Relaxed structures from a DFT study of C2H5 adsorbed on Mo(111)

They can include metastable forms and reference structures, such as a clean host or a free molecule. Learned potentials proposed many of the starting structures, and made any amorphous part.

A slab (C2H5Mo84), relaxed in rev-vdW-DF2 with the first 42 atoms held:
91
Lattice="11.7814 0 0 -5.8907 10.203 0 0 0 27.5" pbc="T T F"
Mo 9.257 0.486 6
Mo 1.683 1.943 6
Mo 5.891 3.401 6
Mo -1.683 4.859 6
Mo 2.525 6.316 6
Mo 6.732 7.774 6
Mo -0.841 9.231 6
Mo 6.732 0.972 6.909
Mo -0.841 2.429 6.909
Mo 3.366 3.887 6.909
Mo 7.574 5.344 6.909
Mo 0 6.802 6.909
Mo 4.208 8.26 6.909
Mo -3.366 9.717 6.909
Mo 0 0 7.818
Mo 4.208 1.458 7.818
Mo 8.415 2.915 7.818
Mo 0.842 4.373 7.818
Mo 5.049 5.83 7.818
Mo -2.525 7.288 7.818
Mo 1.683 8.745 7.818
Mo 9.257 0.486 8.727
Mo 1.683 1.943 8.727
Mo 5.891 3.401 8.727
Mo -1.683 4.859 8.727
Mo 2.525 6.316 8.727
Mo 6.732 7.774 8.727
Mo -0.841 9.231 8.727
Mo 6.732 0.972 9.636
Mo -0.841 2.429 9.636
Mo 3.366 3.887 9.636
Mo 7.574 5.344 9.636
Mo 0 6.802 9.636
Mo 4.208 8.26 9.636
Mo -3.366 9.717 9.636
Mo 0 0 10.545
Mo 4.208 1.458 10.545
Mo 8.415 2.915 10.545
Mo 0.842 4.373 10.545
Mo 5.049 5.83 10.545
Mo -2.525 7.288 10.545
Mo 1.683 8.745 10.545
Mo 9.255 0.488 11.468
Mo 1.683 1.942 11.467
Mo 5.888 3.399 11.466
Mo -1.683 4.859 11.461
Mo 2.524 6.318 11.465
Mo 6.732 7.775 11.465
Mo -0.841 9.231 11.469
Mo 7.563 5.341 12.327
Mo 6.734 0.972 12.408
Mo -0.846 2.422 12.396
Mo 3.366 3.885 12.399
Mo -0.005 6.803 12.395
Mo 4.205 8.252 12.399
Mo -3.366 9.706 12.406
Mo 11.776 0.002 13.296
Mo 4.202 1.451 13.297
Mo 8.402 2.93 13.3
Mo 0.842 4.369 13.29
Mo 5.057 5.826 13.291
Mo -2.542 7.274 13.3
Mo 1.678 8.748 13.294
Mo -1.688 4.854 14.225
Mo 9.242 0.497 14.297
Mo 1.675 1.939 14.29
Mo 5.888 3.409 14.274
Mo 2.53 6.314 14.288
Mo 6.723 7.758 14.269
Mo -0.861 9.223 14.296
Mo 6.735 0.989 15.036
Mo -0.861 2.441 15.027
Mo 3.369 3.885 15.028
Mo 7.576 5.338 15.036
Mo -0.023 6.793 15.019
Mo 4.208 8.252 15.027
Mo -3.373 9.688 15.036
Mo 11.768 0 15.741
Mo 4.198 1.444 15.743
Mo 0.837 4.374 15.738
Mo 1.671 8.742 15.739
Mo 8.431 2.937 15.787
Mo 4.965 5.839 15.787
Mo -2.521 7.255 15.784
C 8.023 5.254 17.229
H 8.491 4.295 17.608
H -2.973 5.976 17.608
H 5.966 4.717 17.753
H 6.305 6.506 17.753
C 6.717 5.501 17.997
H 6.818 5.481 19.097

A slab (C2H5Mo84), relaxed in rev-vdW-DF2 with the first 42 atoms held:
91
Lattice="11.7814 0 0 -5.8907 10.203 0 0 0 27.5" pbc="T T F"
Mo 9.257 0.486 6
Mo 1.683 1.943 6
Mo 5.891 3.401 6
Mo -1.683 4.859 6
Mo 2.525 6.316 6
Mo 6.732 7.774 6
Mo -0.841 9.231 6
Mo 6.732 0.972 6.909
Mo -0.841 2.429 6.909
Mo 3.366 3.887 6.909
Mo 7.574 5.344 6.909
Mo 0 6.802 6.909
Mo 4.208 8.26 6.909
Mo -3.366 9.717 6.909
Mo 0 0 7.818
Mo 4.208 1.458 7.818
Mo 8.415 2.915 7.818
Mo 0.842 4.373 7.818
Mo 5.049 5.83 7.818
Mo -2.525 7.288 7.818
Mo 1.683 8.745 7.818
Mo 9.257 0.486 8.727
Mo 1.683 1.943 8.727
Mo 5.891 3.401 8.727
Mo -1.683 4.859 8.727
Mo 2.525 6.316 8.727
Mo 6.732 7.774 8.727
Mo -0.841 9.231 8.727
Mo 6.732 0.972 9.636
Mo -0.841 2.429 9.636
Mo 3.366 3.887 9.636
Mo 7.574 5.344 9.636
Mo 0 6.802 9.636
Mo 4.208 8.26 9.636
Mo -3.366 9.717 9.636
Mo 0 0 10.545
Mo 4.208 1.458 10.545
Mo 8.415 2.915 10.545
Mo 0.842 4.373 10.545
Mo 5.049 5.83 10.545
Mo -2.525 7.288 10.545
Mo 1.683 8.745 10.545
Mo 9.258 0.486 11.463
Mo 1.682 1.946 11.465
Mo 5.892 3.4 11.463
Mo -1.682 4.862 11.469
Mo 2.522 6.314 11.465
Mo 6.732 7.776 11.464
Mo -0.843 9.227 11.469
Mo 6.734 0.957 12.406
Mo -0.841 2.429 12.398
Mo 3.364 3.88 12.392
Mo 7.576 5.341 12.399
Mo -0.008 6.791 12.385
Mo 4.199 8.258 12.394
Mo -3.366 9.711 12.397
Mo 4.21 1.459 13.288
Mo 8.41 2.913 13.288
Mo 0.828 4.385 13.302
Mo 5.048 5.835 13.289
Mo -2.516 7.279 13.305
Mo 1.675 8.731 13.286
Mo 5.886 10.199 13.287
Mo 9.25 0.489 14.268
Mo 1.677 1.946 14.29
Mo 5.886 3.403 14.276
Mo -1.683 4.864 14.307
Mo 2.515 6.313 14.252
Mo 6.733 7.773 14.287
Mo -0.834 9.217 14.268
Mo 6.73 0.957 15.022
Mo -0.851 2.422 15.021
Mo 3.367 3.898 15.015
Mo 7.562 5.332 15.025
Mo 4.172 8.262 15.02
Mo -3.361 9.723 15.019
Mo 0.012 6.819 15.111
Mo 4.195 1.463 15.732
Mo 8.406 2.908 15.738
Mo 5.046 5.83 15.737
Mo 5.88 10.2 15.734
Mo 0.86 4.29 15.755
Mo -2.618 7.294 15.752
Mo 1.687 8.68 15.833
C 0.685 7.44 17.408
H -0.274 6.872 17.473
H 1.088 9.663 17.601
H 1.47 6.803 17.843
C 0.561 8.782 18.122
H -0.478 9.133 18.181
H 1.024 8.774 19.12

A slab (C2H5Mo84), relaxed in rev-vdW-DF2 with the first 42 atoms held:
91
Lattice="11.7814 0 0 -5.8907 10.203 0 0 0 27.5" pbc="T T F"
Mo 9.257 0.486 6
Mo 1.683 1.943 6
Mo 5.891 3.401 6
Mo -1.683 4.859 6
Mo 2.525 6.316 6
Mo 6.732 7.774 6
Mo -0.841 9.231 6
Mo 6.732 0.972 6.909
Mo -0.841 2.429 6.909
Mo 3.366 3.887 6.909
Mo 7.574 5.344 6.909
Mo 0 6.802 6.909
Mo 4.208 8.26 6.909
Mo -3.366 9.717 6.909
Mo 0 0 7.818
Mo 4.208 1.458 7.818
Mo 8.415 2.915 7.818
Mo 0.842 4.373 7.818
Mo 5.049 5.83 7.818
Mo -2.525 7.288 7.818
Mo 1.683 8.745 7.818
Mo 9.257 0.486 8.727
Mo 1.683 1.943 8.727
Mo 5.891 3.401 8.727
Mo -1.683 4.859 8.727
Mo 2.525 6.316 8.727
Mo 6.732 7.774 8.727
Mo -0.841 9.231 8.727
Mo 6.732 0.972 9.636
Mo -0.841 2.429 9.636
Mo 3.366 3.887 9.636
Mo 7.574 5.344 9.636
Mo 0 6.802 9.636
Mo 4.208 8.26 9.636
Mo -3.366 9.717 9.636
Mo 0 0 10.545
Mo 4.208 1.458 10.545
Mo 8.415 2.915 10.545
Mo 0.842 4.373 10.545
Mo 5.049 5.83 10.545
Mo -2.525 7.288 10.545
Mo 1.683 8.745 10.545
Mo 9.256 0.487 11.468
Mo 1.681 1.945 11.467
Mo 5.89 3.401 11.463
Mo -1.682 4.859 11.464
Mo 2.526 6.317 11.467
Mo 6.731 7.776 11.465
Mo -0.839 9.231 11.467
Mo 7.577 5.346 12.328
Mo 6.737 0.968 12.396
Mo -0.849 2.426 12.406
Mo 3.364 3.886 12.396
Mo -0.004 6.799 12.398
Mo 4.207 8.25 12.406
Mo -3.368 9.71 12.397
Mo 11.771 0.002 13.299
Mo 4.198 1.453 13.29
Mo 8.406 2.931 13.3
Mo 0.839 4.37 13.296
Mo 5.062 5.828 13.301
Mo -2.539 7.276 13.288
Mo 1.683 8.744 13.294
Mo 5.881 3.397 14.229
Mo 9.249 0.496 14.296
Mo 1.672 1.945 14.291
Mo -1.701 4.863 14.27
Mo 2.532 6.314 14.295
Mo 6.73 7.76 14.269
Mo -0.856 9.219 14.287
Mo 6.727 0.985 15.02
Mo -0.871 2.44 15.038
Mo 3.379 3.888 15.027
Mo 7.56 5.335 15.036
Mo -0.016 6.796 15.024
Mo 4.212 8.237 15.037
Mo -3.376 9.703 15.025
Mo 11.766 0.001 15.742
Mo 4.198 1.445 15.737
Mo 0.838 4.372 15.741
Mo 1.677 8.741 15.739
Mo 8.373 2.914 15.784
Mo 5.049 5.794 15.788
Mo -2.488 7.342 15.786
C 7.233 5.003 17.228
H 7.463 3.963 17.607
H 6.169 5.08 17.608
H -3.974 7.054 17.744
H -2.603 5.857 17.759
C 8.101 6.01 17.994
H 8.029 5.939 19.095

A slab (C2H5Mo84), relaxed in rev-vdW-DF2 with the first 42 atoms held:
91
Lattice="11.7814 0 0 -5.8907 10.203 0 0 0 27.5" pbc="T T F"
Mo 9.257 0.486 6
Mo 1.683 1.943 6
Mo 5.891 3.401 6
Mo -1.683 4.859 6
Mo 2.525 6.316 6
Mo 6.732 7.774 6
Mo -0.841 9.231 6
Mo 6.732 0.972 6.909
Mo -0.841 2.429 6.909
Mo 3.366 3.887 6.909
Mo 7.574 5.344 6.909
Mo 0 6.802 6.909
Mo 4.208 8.26 6.909
Mo -3.366 9.717 6.909
Mo 0 0 7.818
Mo 4.208 1.458 7.818
Mo 8.415 2.915 7.818
Mo 0.842 4.373 7.818
Mo 5.049 5.83 7.818
Mo -2.525 7.288 7.818
Mo 1.683 8.745 7.818
Mo 9.257 0.486 8.727
Mo 1.683 1.943 8.727
Mo 5.891 3.401 8.727
Mo -1.683 4.859 8.727
Mo 2.525 6.316 8.727
Mo 6.732 7.774 8.727
Mo -0.841 9.231 8.727
Mo 6.732 0.972 9.636
Mo -0.841 2.429 9.636
Mo 3.366 3.887 9.636
Mo 7.574 5.344 9.636
Mo 0 6.802 9.636
Mo 4.208 8.26 9.636
Mo -3.366 9.717 9.636
Mo 0 0 10.545
Mo 4.208 1.458 10.545
Mo 8.415 2.915 10.545
Mo 0.842 4.373 10.545
Mo 5.049 5.83 10.545
Mo -2.525 7.288 10.545
Mo 1.683 8.745 10.545
Mo 9.256 0.488 11.465
Mo 1.686 1.943 11.467
Mo 5.89 3.402 11.468
Mo -1.685 4.86 11.467
Mo 2.524 6.316 11.463
Mo 6.733 7.774 11.464
Mo -0.84 9.232 11.467
Mo 4.211 8.261 12.328
Mo 6.731 0.962 12.406
Mo -0.843 2.422 12.397
Mo 3.37 3.883 12.396
Mo 7.566 5.341 12.406
Mo -0.002 6.802 12.396
Mo -3.37 9.714 12.398
Mo 4.207 1.457 13.294
Mo 8.405 2.917 13.298
Mo 0.832 4.368 13.29
Mo 5.04 5.847 13.3
Mo -2.528 7.285 13.296
Mo 1.696 8.743 13.301
Mo 5.876 10.191 13.288
Mo 2.515 6.312 14.229
Mo 9.254 0.473 14.268
Mo 1.668 1.931 14.287
Mo 5.883 3.411 14.296
Mo -1.694 4.861 14.29
Mo 6.714 7.778 14.271
Mo -0.834 9.229 14.295
Mo 6.737 0.949 15.037
Mo -0.852 2.416 15.025
Mo 3.361 3.9 15.02
Mo 7.544 5.355 15.038
Mo 0.013 6.803 15.026
Mo 4.193 8.25 15.037
Mo -3.382 9.712 15.024
Mo 4.202 1.454 15.739
Mo 8.4 2.916 15.742
Mo 0.832 4.361 15.737
Mo -2.529 7.287 15.741
Mo 0.036 0.055 15.786
Mo 5.006 5.829 15.784
Mo 1.683 8.709 15.788
C 3.865 7.925 17.23
H 4.096 6.885 17.609
H 2.8 8.002 17.61
H 4.44 9.976 17.739
H 5.81 8.777 17.765
C 4.732 8.933 17.995
H 4.654 8.868 19.096

A slab (C2H5Mo84), relaxed in rev-vdW-DF2 with the first 42 atoms held:
91
Lattice="11.7814 0 0 -5.8907 10.203 0 0 0 27.5" pbc="T T F"
Mo 9.257 0.486 6
Mo 1.683 1.943 6
Mo 5.891 3.401 6
Mo -1.683 4.859 6
Mo 2.525 6.316 6
Mo 6.732 7.774 6
Mo -0.841 9.231 6
Mo 6.732 0.972 6.909
Mo -0.841 2.429 6.909
Mo 3.366 3.887 6.909
Mo 7.574 5.344 6.909
Mo 0 6.802 6.909
Mo 4.208 8.26 6.909
Mo -3.366 9.717 6.909
Mo 0 0 7.818
Mo 4.208 1.458 7.818
Mo 8.415 2.915 7.818
Mo 0.842 4.373 7.818
Mo 5.049 5.83 7.818
Mo -2.525 7.288 7.818
Mo 1.683 8.745 7.818
Mo 9.257 0.486 8.727
Mo 1.683 1.943 8.727
Mo 5.891 3.401 8.727
Mo -1.683 4.859 8.727
Mo 2.525 6.316 8.727
Mo 6.732 7.774 8.727
Mo -0.841 9.231 8.727
Mo 6.732 0.972 9.636
Mo -0.841 2.429 9.636
Mo 3.366 3.887 9.636
Mo 7.574 5.344 9.636
Mo 0 6.802 9.636
Mo 4.208 8.26 9.636
Mo -3.366 9.717 9.636
Mo 0 0 10.545
Mo 4.208 1.458 10.545
Mo 8.415 2.915 10.545
Mo 0.842 4.373 10.545
Mo 5.049 5.83 10.545
Mo -2.525 7.288 10.545
Mo 1.683 8.745 10.545
Mo 9.256 0.488 11.465
Mo 1.686 1.943 11.466
Mo 5.89 3.402 11.468
Mo -1.685 4.86 11.467
Mo 2.524 6.316 11.463
Mo 6.733 7.774 11.463
Mo -0.84 9.232 11.467
Mo 4.211 8.261 12.328
Mo 6.731 0.962 12.406
Mo -0.843 2.422 12.397
Mo 3.371 3.883 12.395
Mo 7.566 5.341 12.406
Mo -0.002 6.802 12.396
Mo -3.37 9.714 12.398
Mo 4.207 1.456 13.294
Mo 8.405 2.917 13.299
Mo 0.832 4.368 13.29
Mo 5.04 5.847 13.3
Mo -2.527 7.285 13.296
Mo 1.696 8.743 13.301
Mo 5.876 10.19 13.288
Mo 2.515 6.312 14.228
Mo 9.255 0.472 14.269
Mo 1.668 1.931 14.287
Mo 5.883 3.411 14.296
Mo -1.694 4.86 14.291
Mo 6.714 7.777 14.27
Mo -0.833 9.228 14.296
Mo 6.737 0.95 15.037
Mo -0.852 2.414 15.026
Mo 3.361 3.9 15.02
Mo 7.544 5.355 15.039
Mo 0.013 6.802 15.026
Mo 4.195 8.249 15.036
Mo -3.382 9.711 15.024
Mo 4.202 1.453 15.739
Mo 8.4 2.915 15.742
Mo 0.832 4.36 15.737
Mo -2.528 7.287 15.741
Mo 0.036 0.053 15.787
Mo 5.006 5.828 15.784
Mo 1.684 8.709 15.788
C 3.877 7.908 17.228
H 4.103 6.867 17.605
H 2.813 7.987 17.609
H 5.822 8.771 17.746
H 4.439 9.955 17.765
C 4.746 8.912 17.998
H 4.689 8.823 19.098
